Relaxed surfaces of YbGaAlS2Se2 (P4)

Miller indices refer to the conventional cell with roughly a = 7.2 Å, c = 6.0 Å. A slab's termination, or an adsorbate's site, needn't be the most stable one. Unless it was free, the lattice is the bulk crystal's, which may come from another functional.

A (120) slab (8 Al, 8 Ga, 16 S, 16 Se and 8 Yb atoms), relaxed in r2SCAN with the first 24 atoms held:
56
Lattice="6.0647 0 0 0 16.3808 0 0 0 27.8409" pbc="T T F"
Yb 0.167 6.552 11.483
Ga 0.008 14.743 11.483
Al 2.999 14.743 11.483
Se 4.526 3.863 11.588
Se 4.526 12.999 12.069
S 1.531 11.468 12.573
Yb 2.875 1.638 13.121
S 1.531 4.366 13.12
Ga 0.008 9.828 13.121
Al 2.999 9.828 13.121
S 1.531 15.291 13.122
S 1.531 8.189 13.669
Se 4.526 6.658 14.172
Se 4.526 15.794 14.653
Ga 0.008 4.914 14.759
Al 2.999 4.914 14.759
Yb 0.167 13.105 14.759
Se 4.526 10.415 14.864
Se 4.526 3.171 15.345
S 1.531 1.639 15.849
Ga 0.008 0 16.397
Al 2.999 0 16.397
Yb 2.875 8.19 16.397
S 1.531 10.919 16.396
Se 4.226 9.973 7.603
Ga 0.072 8.258 7.921
Se 4.524 14.142 7.974
Se 4.654 2.576 8.079
Yb 5.92 16.323 8.637
Se 4.664 6.476 8.875
Al 3.404 8.405 9.131
S 1.535 4.92 9.391
Yb 3.574 12.104 9.405
Al 3.06 3.311 9.747
S 1.541 14.255 9.833
Ga 0.057 3.277 9.862
S 1.371 8.661 9.909
S 1.608 1.638 10.398
Se 4.527 0.166 11.104
Se 4.489 9.307 11.364
S 1.547 5.497 16.371
S 1.527 14.664 16.691
Se 4.612 13.156 17.434
Se 4.458 5.861 17.921
Ga 6.047 11.278 18.098
Al 2.939 11.553 18.095
Se 4.523 0.473 18.189
Yb 0.492 2.603 18.363
Al 2.29 5.913 18.723
Se 4.356 9.718 18.679
S 1.492 7.956 18.904
Yb 0.414 14.779 19.171
S 1.583 0.644 19.606
S 1.432 12.178 19.655
Ga 5.807 6.652 19.848
S 1.163 4.628 20.08

A (110) slab (12 Al, 12 Ga, 24 S, 24 Se and 12 Yb atoms), relaxed in r2SCAN with the first 32 atoms held:
84
Lattice="10.3601 0 0 0 12.1293 0 0 0 30.7802" pbc="T T F"
Yb 0 3.19 12.8
Yb 5.18 5.898 12.8
Yb 0 9.254 12.8
Yb 5.18 11.962 12.8
Se 7.765 1.539 13.55
Se 7.765 7.604 13.55
S 2.589 4.534 13.662
S 2.589 10.598 13.662
Se 0.75 1.539 15.395
Se 4.43 1.539 15.385
Al 2.59 3.066 15.39
Al 7.77 3.066 15.39
S 6.042 4.534 15.392
S 9.498 4.534 15.389
Ga 2.59 6.056 15.39
Ga 7.77 6.056 15.39
Se 0.75 7.604 15.395
Se 4.43 7.604 15.385
Al 2.59 9.13 15.39
Al 7.77 9.13 15.39
S 6.042 10.598 15.392
S 9.498 10.598 15.389
Ga 2.59 12.121 15.39
Ga 7.77 12.121 15.39
S 2.592 4.534 17.118
S 2.592 10.598 17.118
Se 7.775 1.539 17.23
Se 7.775 7.604 17.23
Yb 5.18 3.19 17.98
Yb 0 5.898 17.98
Yb 5.18 9.254 17.98
Yb 0 11.962 17.98
Ga 4.864 0.272 8.129
Se 2.663 7.754 8.309
Yb 5.167 9.216 8.304
S 7.698 9.918 8.259
Se 2.604 1.589 8.376
S 7.772 4.547 8.432
Yb 8.358 11.9 9.837
Al 7.735 3.116 10.112
Ga 7.971 5.94 10.134
Ga 2.281 0.135 10.247
Se 6.058 1.367 10.183
Al 2.746 3.171 10.245
Ga 2.629 6.122 10.181
Al 2.423 9.154 10.203
Se 9.796 1.933 10.337
S 1.004 4.584 10.279
S 4.398 4.672 10.341
Al 7.814 8.944 10.304
S 0.707 10.64 10.309
S 4.127 10.702 10.342
Se 5.982 7.458 10.362
Se 9.711 7.558 10.376
S 7.725 4.505 11.955
S 7.809 10.483 11.963
Se 2.679 1.581 12.085
Se 2.6 7.688 12.056
Se 2.58 1.624 18.725
Se 2.501 7.646 18.695
S 7.731 4.418 18.817
S 7.815 10.569 18.825
Se 9.558 1.393 20.418
Se 5.829 1.494 20.404
S 1.053 4.637 20.439
Se 5.744 7.997 20.443
S 0.782 10.736 20.439
Al 7.726 2.879 20.477
S 4.473 4.575 20.472
Ga 2.899 6.199 20.533
Al 2.434 9.236 20.535
S 4.176 10.648 20.501
Ga 2.551 0.057 20.599
Al 2.757 3.089 20.577
Se 9.482 7.431 20.597
Ga 7.569 12.004 20.646
Al 7.806 9.181 20.669
Yb 7.182 5.836 20.943
S 7.768 10.612 22.348
Se 2.576 7.653 22.404
Se 2.517 1.69 22.471
Yb 0.013 3.151 22.476
S 7.842 3.853 22.521
Ga 0.316 6.336 22.651

A (120) slab (16 Al, 16 Ga, 32 S, 32 Se and 16 Yb atoms), relaxed in r2SCAN with the first 40 atoms held:
112
Lattice="6.0647 0 0 0 32.7616 0 0 0 28.3446" pbc="T T F"
Yb 0.167 6.552 11.986
Ga 0.008 14.743 11.986
Al 2.999 14.743 11.986
Yb 0.167 22.933 11.986
Ga 0.008 31.124 11.986
Al 2.999 31.124 11.986
Se 4.526 3.863 12.092
Se 4.526 20.243 12.092
Se 4.526 12.999 12.573
Se 4.526 29.38 12.573
S 1.531 11.468 13.076
S 1.531 27.848 13.076
Yb 2.875 1.638 13.624
S 1.531 4.366 13.623
Ga 0.008 9.828 13.624
Al 2.999 9.828 13.624
S 1.531 15.291 13.625
Yb 2.875 18.019 13.624
S 1.531 20.747 13.623
Ga 0.008 26.209 13.624
Al 2.999 26.209 13.624
S 1.531 31.671 13.625
S 1.531 8.189 14.172
S 1.531 24.57 14.172
Se 4.526 6.658 14.676
Se 4.526 23.039 14.676
Se 4.526 15.794 15.157
Se 4.526 32.175 15.157
Ga 0.008 4.914 15.262
Al 2.999 4.914 15.262
Yb 0.167 13.105 15.262
Ga 0.008 21.295 15.262
Al 2.999 21.295 15.262
Yb 0.167 29.485 15.262
Se 4.526 10.415 15.368
Se 4.526 26.796 15.368
Se 4.526 3.171 15.849
Se 4.526 19.551 15.849
S 1.531 1.639 16.353
S 1.531 18.02 16.353
S 1.347 28.154 7.845
Se 4.382 31.013 8.042
Se 4.286 10.047 8.097
Se 4.352 26.303 8.124
Se 4.665 14.278 8.409
Ga 0.025 8.362 8.521
Se 4.675 2.686 8.569
Se 4.81 19.088 8.62
Ga 0.543 26.429 8.767
Yb 5.976 0.076 9.095
Yb 6.015 16.502 9.223
Se 4.667 6.542 9.294
Se 4.709 22.764 9.333
Yb 3.448 28.841 9.26
Al 3.436 8.491 9.65
Al 3.544 24.711 9.652
Yb 3.65 12.299 9.822
S 1.553 4.988 9.904
Al 3.586 20.708 9.963
S 1.477 21.364 9.991
Al 3.07 3.358 10.246
S 1.551 14.209 10.337
S 1.428 24.998 10.261
S 1.53 30.762 10.315
Ga 0.069 3.336 10.37
S 1.379 8.733 10.373
Ga 0.243 19.538 10.523
S 1.62 1.697 10.892
S 1.562 17.839 11.042
Se 4.532 0.163 11.576
Se 4.508 16.527 11.608
Se 4.483 9.255 11.875
Se 4.513 25.558 11.916
Ga 6.039 16.449 16.822
Ga 6.002 0.149 16.881
S 1.553 5.426 16.889
S 1.548 21.823 16.919
Yb 2.682 24.483 16.85
Al 2.954 32.654 16.941
Al 2.993 16.375 16.962
S 1.548 27.19 17.036
Yb 3.02 8.355 17.15
S 1.524 11.035 17.055
S 1.479 14.727 17.244
S 1.41 31.033 17.218
Se 4.611 13.304 17.997
Se 4.613 29.42 18.086
Se 4.424 5.983 18.459
Yb 0.326 19.288 18.534
Se 4.479 0.461 18.694
Ga 6.044 11.468 18.741
Al 2.93 11.744 18.725
Se 4.528 16.994 18.664
Ga 0.067 27.657 18.718
Al 2.934 27.857 18.707
Yb 2.401 2.795 18.817
Se 4.775 21.848 19.045
Se 4.445 25.982 19.154
Al 2.272 6.102 19.304
S 1.388 8.084 19.378
Se 4.351 9.925 19.365
S 1.736 24.227 19.636
Yb 0.44 15.081 19.715
Yb 0.417 31.237 19.72
S 1.458 17.464 20.023
Al 3.803 23.684 20.042
S 1.608 0.672 20.09
S 1.426 12.444 20.261
S 1.479 28.517 20.284
S 1.334 4.595 20.53
Ga 5.739 6.675 20.596
Ga 0.086 23.156 21.011

A (100) slab (8 Al, 8 Ga, 16 S, 16 Se and 8 Yb atoms), relaxed in r2SCAN with the first 22 atoms held:
56
Lattice="6.0647 0 0 0 14.6514 0 0 0 29.8914" pbc="T T F"
Yb 0.167 0 12.587
Ga 0.008 3.663 12.587
Al 2.999 3.663 12.587
Yb 0.167 7.326 12.587
Ga 0.008 10.989 12.587
Al 2.999 10.989 12.587
S 1.531 2.442 13.81
S 1.531 9.768 13.81
Se 4.526 4.967 13.885
Se 4.526 12.293 13.885
Se 4.526 1.297 14.946
Se 4.526 8.623 14.946
S 1.531 6.103 15.029
S 1.531 13.428 15.029
Ga 0.008 0 16.25
Al 2.999 0 16.25
Yb 2.875 3.663 16.25
Ga 0.008 7.326 16.25
Al 2.999 7.326 16.25
Yb 2.875 10.989 16.25
S 1.531 1.223 17.471
S 1.531 8.549 17.471
Se 4.452 8.63 7.429
S 1.587 5.874 7.672
S 1.786 12.887 7.799
Ga 5.887 14.624 7.966
Ga 0.009 7.278 8.624
Al 2.998 7.266 8.757
Yb 3.131 10.85 9.076
Yb 2.615 3.721 9.305
Al 2.54 13.98 9.53
S 1.498 8.526 9.918
S 1.47 1.184 10.007
Se 4.571 5.986 10.027
Se 4.683 13.297 10.09
Se 4.526 2.384 11.226
Se 4.546 9.608 11.336
S 1.52 4.969 11.437
S 1.567 12.213 11.356
Se 4.52 5.973 17.451
Se 4.528 13.303 17.5
Se 4.596 2.414 18.549
S 1.592 5.036 18.486
Se 4.499 9.547 18.637
S 1.594 12.081 18.773
Yb 0.194 7.116 19.621
Ga 0.291 3.736 19.736
Yb 5.899 0.158 19.946
Ga 0.027 10.829 19.939
Al 2.997 10.796 20.069
Al 3.669 2.809 20.77
S 1.49 2.267 20.965
S 1.454 9.405 21.018
Se 4.839 4.982 21.164
Se 4.609 12.142 21.248
Se 4.567 1.134 22.136

A (111) slab (12 Al, 12 Ga, 24 S, 24 Se and 12 Yb atoms), relaxed in r2SCAN with the first 32 atoms held:
84
Lattice="9.5103 0 0 1.7755 17.3769 0 0 0 27.0639" pbc="T T F"
Se 6.583 1.006 11.566
Se 0.706 6.613 11.559
Se 2.716 9.695 11.566
Se 6.349 15.301 11.559
S 2.68 1.349 12.242
S 8.323 10.038 12.242
Yb 2.764 4.382 12.46
Yb 8.407 13.07 12.46
Ga 4.592 0.106 12.567
Ga 7.413 4.45 12.567
Ga 10.235 8.795 12.567
Ga 3.546 13.139 12.567
Se 9.399 3.155 12.961
Se 5.532 11.843 12.961
S 5.5 3.632 13.555
S 7.384 6.53 13.558
S 1.633 12.321 13.555
S 3.517 15.218 13.558
Se 3.533 6.976 14.103
Se 9.176 15.665 14.103
Al 2.685 1.345 14.51
Al 5.506 5.689 14.51
Al 8.328 10.033 14.51
Al 1.639 14.377 14.51
Yb 7.312 1.428 14.64
Yb 3.445 10.116 14.64
S 4.561 0.124 14.871
S 10.204 8.813 14.871
Se 0.706 0.436 15.498
Se 2.716 3.518 15.505
Se 6.349 9.124 15.498
Se 8.359 12.207 15.505
Se 10.303 12.732 7.544
Se 2.836 15.828 7.822
Ga 1.352 0.735 8.314
S 2.714 7.751 8.251
S 8.389 16.372 8.276
Ga 5.002 7.173 8.51
Ga 10.22 14.971 8.536
Ga 8.714 11.473 8.737
Se 9.206 9.272 8.784
Se 3.562 0.726 8.87
Yb 6.286 1.798 8.929
Yb 2.55 10.396 8.877
S 9.061 1.811 8.965
S 5.371 9.858 9.377
S 2.076 4.133 9.931
S 7.395 12.841 9.859
Se 7.413 4.583 10.137
Se 3.599 13.101 10.143
Al 9.591 3.484 10.462
Al 2.695 7.426 10.473
Al 5.556 11.704 10.537
Al 8.348 16.183 10.5
Yb 7.142 7.878 10.656
Yb 3.678 16.03 10.728
S 4.642 6.451 10.946
S 10.195 14.95 10.884
S 8.218 3.792 16.114
Yb 8.235 6.655 16.173
S 4.302 12.36 16.319
Ga 3.197 6.728 16.539
Ga 9.1 15.592 16.527
Ga 0.641 2.854 16.602
Ga 6.299 11.312 16.557
Se 5.538 5.666 16.934
Se 1.528 14.248 16.924
S 3.538 8.942 17.095
Yb 4.215 15.459 17.078
S 7.334 0.432 17.247
S 7.083 14.994 17.429
Al 7.004 17.209 17.421
Yb 3.812 3.564 18.061
Yb 9.209 10.971 18.143
Se 3.414 0.783 18.392
Al 1.612 6.064 18.444
Se 9.459 8.006 18.423
S 1.2 3.846 18.744
Al 4.292 12.211 18.664
S 6.474 11.239 18.805
Al 2.358 8.794 18.959
Se 2.242 11.076 19.623
Se 4.199 14.323 19.578
S 2.875 6.921 20.057
